Relaxed crystal structures

CaBe2Si2 (I4/mmm), no spin, relaxed in r2SCAN:
{"group": "I4/mmm", "cell": {"a": 3.956, "c": 9.634}, "sites": [["Ca", "2a", 0, 0, 0], ["Be", "4d", 0, 0.5, 0.25], ["Si", "4e", 0, 0, 0.3763]]}
